Relaxed structures from a DFT study of an interstitial N2 molecule in amorphous InGaZnO4 of low density (5.24 g/cm³)

They can include metastable forms and reference structures, such as a clean host or a free molecule. Learned potentials proposed many of the starting structures, and made any amorphous part.

A periodic cell (Ga24In24N2O96Zn24), relaxed in r2SCAN:
170
Lattice="13.4954 0 0 0 13.4954 0 0 0 13.4954" pbc="T T T"
O 9.974 9.567 0.042
Zn 11.753 1.685 0.084
N 9.644 4.89 0.104
O 9.786 1.541 0.156
O 4.693 11.078 0.162
O 4.515 0.96 0.346
Ga 6.014 7.748 0.29
In 8.919 13.171 0.304
O 1.982 12.58 0.417
O 12.809 10.373 0.6
O 13.008 0.221 0.652
Ga 0.733 5.942 0.711
O 6.071 5.942 0.749
O 2.522 6.299 0.688
O 2.011 9.562 0.687
Zn 8.557 2.846 0.783
O 0.622 4.109 0.968
Ga 11.079 10.529 1.085
O 10.619 12.28 1.077
Zn 2.168 2.93 1.2
Zn 8.912 8.352 1.2
Zn 3.044 11.077 1.224
In 5.813 12.491 1.152
O 4.644 8.03 1.526
Zn 0.389 9.105 1.555
O 3.769 3.714 1.723
In 4.223 5.73 1.813
Zn 1.088 0.028 1.899
O 13.405 7.114 1.857
O 7.821 12.444 1.895
O 11.852 2.083 2.107
O 10.235 7.519 2.323
Zn 13.104 3.493 2.431
In 11.676 13.47 2.382
In 4.476 1.889 2.456
O 2.116 1.486 2.648
Zn 11.656 6.368 2.639
O 8.806 3.137 2.653
O 8.478 9.373 2.935
O 6.063 10.805 2.885
O 5.054 13.468 2.86
O 11.48 4.498 2.973
Zn 4.846 9.253 2.988
O 11.236 10.229 2.961
O 6.032 3.102 3.114
Ga 7.892 11.084 3.139
O 3.394 10.761 3.247
O 13.331 12.535 3.218
Ga 10.477 2.682 3.266
O 10.162 0.769 3.547
O 0.433 9.532 3.52
Ga 10.117 8.861 3.572
O 4.418 5.839 3.822
Zn 0.553 7.48 3.88
Ga 12.767 10.894 3.852
Ga 7.588 2.787 3.981
In 4.874 11.955 4.232
O 0.358 3.538 4.251
O 2.308 7.83 4.331
Zn 2.203 9.779 4.444
O 12.51 6.559 4.535
O 8.966 11.763 4.495
In 1.834 2.226 4.601
Ga 8.959 0.091 4.743
O 3.884 2.546 4.745
In 5.184 4.22 4.769
O 5.056 8.639 4.891
In 12.115 4.426 5.025
O 7.664 1.312 5.079
O 10.502 3.09 5.09
O 10.369 8.427 5.309
O 7.186 3.978 5.404
In 3.81 7.026 5.448
O 12.271 11.085 5.609
O 6.386 11.167 5.613
Zn 10.437 11.599 5.902
Ga 6.248 9.384 6.012
O 4.356 12.945 6.018
Zn 4.228 1.379 6.247
O 2.078 1.018 6.285
O 2.135 10.623 6.273
In 11.91 7.304 6.403
O 9.903 13.46 6.39
O 4.649 5.374 6.5
Zn 10.478 1.858 6.609
O 7.602 8.37 6.753
Ga 9.355 8.829 6.787
Zn 2.529 12.545 6.807
O 12.045 5.247 6.946
O 0.025 8.468 6.914
O 12.285 2.253 7.097
In 7.316 2.925 7.145
In 0.106 10.628 7.181
O 3.013 7.76 7.292
O 9.652 10.538 7.349
In 5.732 11.955 7.438
O 5.424 2.046 7.592
In 0.567 1.302 7.718
O 1.038 3.448 7.803
O 5.532 9.709 7.774
Ga 12.746 3.868 7.918
O 10.527 7.874 7.866
In 3.435 9.751 7.859
O 0.839 12.61 7.891
O 8.945 2.03 8.016
Ga 1.327 7.781 8.008
Zn 8.816 13.469 8.054
Ga 5.112 5.297 8.262
O 3.771 11.842 8.387
Zn 6.807 8.058 8.548
O 6.969 13.116 8.522
O 6.82 4.532 8.552
O 12.367 10.905 8.844
Zn 1.885 4.628 9.008
O 0.84 6.344 9.013
O 1.621 9.424 8.954
Ga 10.55 10.798 8.958
O 5.405 6.921 9.138
O 3.802 4.497 9.261
O 9.979 12.501 9.286
In 5.651 1.171 9.445
O 8.378 7.166 9.498
O 13.364 1.053 9.656
O 12.204 3.804 9.667
Ga 10.121 7.804 9.66
Ga 7.804 5.421 9.891
In 0.097 12.441 9.921
Zn 8.893 2.392 10.046
O 9.207 4.305 10.241
O 9.915 9.551 10.237
Ga 3.649 12.115 10.235
Zn 10.903 5.027 10.272
Ga 12.167 2.122 10.505
O 11.48 6.823 10.472
O 10.469 1.431 10.667
O 7.24 1.615 10.685
O 5.18 13.019 10.709
Ga 1.837 9.689 10.811
O 3.591 10.34 10.807
O 2.264 13.168 10.776
In 0.112 6.755 10.902
Ga 3.602 3.8 11.002
O 1.77 4.127 10.958
Zn 5.162 6.613 11.004
Ga 10.45 13.095 10.956
O 4.376 2.122 11.065
O 6.881 10.519 11.211
Zn 7.052 12.459 11.198
O 0.665 10.953 11.301
O 6.959 5.783 11.472
O 12.152 12.722 11.496
O 1.634 8.038 11.592
O 9.103 12.203 11.891
In 8.693 9.98 11.99
Zn 5.185 10.141 12.029
O 4.503 4.983 12.072
O 12.542 2.759 12.195
O 4.866 8.088 12.282
In 5.979 1.62 12.437
Ga 0.654 3.648 12.386
In 2.881 0.566 12.548
O 0.004 5.566 12.53
Ga 6.212 4.795 12.821
O 1.83 2.276 12.947
In 0.023 11.985 13.025
O 6.936 13.358 13.021
N 9.858 5.902 13.247
O 6.94 3.221 13.341
In 3.028 8.086 13.314
O 7.563 8.533 13.397

A periodic cell (Ga24In24N2O96Zn24), relaxed in HSE06:
170
Lattice="13.4954 0 0 0 13.4954 0 0 0 13.4954" pbc="T T T"
Zn 11.749 1.702 0.08
N 9.67 4.904 0.082
O 9.96 9.572 0.053
O 9.778 1.54 0.169
O 4.699 11.099 0.176
O 4.509 0.97 0.322
Ga 6.013 7.731 0.291
In 8.926 13.173 0.31
O 1.951 12.565 0.439
O 12.988 0.216 0.648
O 12.793 10.374 0.578
Ga 0.746 5.929 0.705
O 6.048 5.925 0.742
O 2.531 6.298 0.704
O 2.027 9.542 0.704
Zn 8.541 2.849 0.784
O 0.623 4.107 0.973
Ga 11.072 10.529 1.091
O 10.608 12.275 1.105
Zn 2.166 2.928 1.209
Zn 8.902 8.353 1.213
Zn 3.046 11.069 1.225
In 5.827 12.492 1.155
O 4.659 8.023 1.533
Zn 0.381 9.115 1.538
O 3.775 3.704 1.719
In 4.225 5.716 1.82
O 13.409 7.107 1.839
Zn 1.065 0.025 1.914
O 7.826 12.428 1.88
O 11.846 2.091 2.103
O 10.216 7.502 2.338
In 4.482 1.891 2.442
Zn 13.108 3.489 2.441
In 11.664 13.486 2.377
Zn 11.658 6.375 2.636
O 2.104 1.485 2.662
O 8.804 3.144 2.656
O 5.043 13.472 2.839
O 8.478 9.377 2.944
O 6.067 10.819 2.891
O 11.491 4.504 2.973
Zn 4.865 9.253 2.995
O 11.236 10.201 2.956
O 6.017 3.099 3.127
Ga 7.893 11.086 3.139
O 13.295 12.536 3.217
Ga 10.477 2.695 3.266
O 3.406 10.762 3.264
O 0.429 9.544 3.505
O 10.173 0.783 3.551
Ga 10.108 8.845 3.577
O 4.37 5.814 3.825
Ga 12.753 10.89 3.848
Zn 0.553 7.487 3.852
Ga 7.581 2.794 3.979
In 4.872 11.97 4.22
O 0.362 3.528 4.263
O 2.293 7.835 4.358
Zn 2.195 9.783 4.441
O 12.516 6.567 4.54
O 8.956 11.775 4.492
In 1.841 2.227 4.606
Ga 8.963 0.1 4.731
O 3.875 2.559 4.765
In 5.173 4.223 4.773
O 5.08 8.6 4.883
O 7.665 1.311 5.047
In 12.129 4.44 5.011
O 10.529 3.104 5.084
O 10.363 8.407 5.312
O 7.17 3.972 5.406
In 3.802 7.028 5.443
O 12.264 11.084 5.602
O 6.351 11.161 5.604
Zn 10.427 11.605 5.905
Ga 6.231 9.383 6.014
O 4.337 12.947 6.002
O 2.056 1.025 6.285
Zn 4.234 1.383 6.257
O 2.102 10.626 6.28
In 11.914 7.298 6.404
O 9.9 13.467 6.379
O 4.663 5.399 6.491
Zn 10.477 1.865 6.598
O 7.599 8.398 6.768
Ga 9.36 8.813 6.79
Zn 2.509 12.549 6.803
O 12.066 5.242 6.928
O 13.492 8.472 6.965
O 12.281 2.233 7.114
In 7.308 2.957 7.157
In 0.083 10.635 7.175
O 2.993 7.774 7.28
O 9.678 10.516 7.349
In 5.698 11.951 7.416
O 5.437 2.06 7.597
In 0.562 1.303 7.722
O 1.024 3.443 7.814
O 5.493 9.724 7.751
In 3.41 9.761 7.843
Ga 12.736 3.855 7.908
O 10.519 7.841 7.863
O 0.817 12.613 7.891
O 8.93 2.045 8.001
Ga 1.325 7.789 8.028
Zn 8.806 13.475 8.036
Ga 5.111 5.318 8.254
O 3.756 11.843 8.384
O 6.949 13.127 8.434
O 6.822 4.558 8.547
Zn 6.822 8.044 8.547
O 12.358 10.915 8.839
Zn 1.868 4.627 9.022
O 1.642 9.418 8.977
Ga 10.543 10.8 8.964
O 0.851 6.365 9.055
O 5.41 6.931 9.139
O 3.795 4.524 9.238
O 9.946 12.491 9.294
In 5.698 1.159 9.426
O 8.392 7.162 9.509
O 13.371 1.043 9.656
O 12.186 3.79 9.651
Ga 10.131 7.803 9.66
Ga 7.81 5.424 9.898
In 0.083 12.439 9.911
Zn 8.907 2.391 10.044
O 9.209 4.309 10.242
O 9.92 9.546 10.242
Ga 3.666 12.13 10.234
Zn 10.912 5.022 10.279
Ga 12.176 2.117 10.499
O 11.485 6.827 10.482
O 10.484 1.424 10.664
O 7.278 1.553 10.682
O 5.216 13.01 10.669
Ga 1.847 9.712 10.826
O 3.592 10.366 10.832
O 2.303 13.184 10.806
O 1.801 4.061 10.949
In 0.104 6.794 10.922
O 4.458 2.149 11.008
Ga 3.636 3.792 10.96
Zn 5.165 6.619 11.005
Ga 10.443 13.092 10.952
Zn 7.061 12.462 11.235
O 6.897 10.522 11.253
O 0.681 10.99 11.3
O 6.958 5.777 11.471
O 12.143 12.707 11.481
O 1.61 8.073 11.621
O 9.114 12.203 11.912
O 4.508 4.977 12.046
In 8.702 9.976 11.998
Zn 5.184 10.145 12.044
O 12.556 2.76 12.183
O 4.855 8.086 12.296
In 5.981 1.61 12.413
Ga 0.679 3.627 12.374
O 0.059 5.557 12.51
In 2.854 0.535 12.597
Ga 6.203 4.786 12.81
O 1.82 2.248 12.97
In 13.494 11.992 13.021
O 6.94 13.375 13.044
O 6.932 3.211 13.317
N 10.028 5.879 13.256
In 3.031 8.075 13.328
O 7.564 8.5 13.395
